Relaxed structures: MgAu4P2

In MgAu4P2, every P atom was replaced by As or Sb. Each began in the structure of MgAu4P2, and the atoms and the lattice relaxed within its symmetry.

MgAu4P2 (P42/mnm), unstable to distortion according to a learned potential, relaxed in PBEsol (Quantum ESPRESSO):
{"group": "P4_2/mnm", "cell": {"a": 7.871, "c": 4.054}, "sites": [["Au", "8i", 0.0369, 0.2942, 0.5], ["Mg", "2a", 0, 0, 0], ["P", "4f", 0.237, 0.237, 0]]}

MgAu4As2 (P42/mnm), unstable to distortion according to a learned potential, relaxed in r2SCAN (VASP) (doubtful: it relaxed to a cell whose proportions differ from the given one's by over 8%):
{"group": "P4_2/mnm", "cell": {"a": 8.466, "c": 4.111}, "sites": [["As", "4f", 0.2341, 0.2341, 0], ["Au", "8i", 0.0242, 0.258, 0.5], ["Mg", "2a", 0, 0, 0]]}

MgAu4As2 (P42/mnm), held on the lattice of MgAu4P2, relaxed in PBEsol (Quantum ESPRESSO):
{"group": "P4_2/mnm", "cell": {"a": 7.871, "c": 4.055}, "sites": [["As", "4f", 0.2396, 0.2396, 0], ["Au", "8i", 0.0472, 0.3088, 0.5], ["Mg", "2a", 0, 0, 0]]}

MgAu4As2 (P42/mnm), held on the lattice of MgAu4P2, relaxed in r2SCAN (VASP):
{"group": "P4_2/mnm", "cell": {"a": 8.025, "c": 4.067}, "sites": [["As", "4f", 0.2338, 0.2338, 0], ["Au", "8i", 0.0367, 0.2968, 0.5], ["Mg", "2a", 0, 0, 0]]}
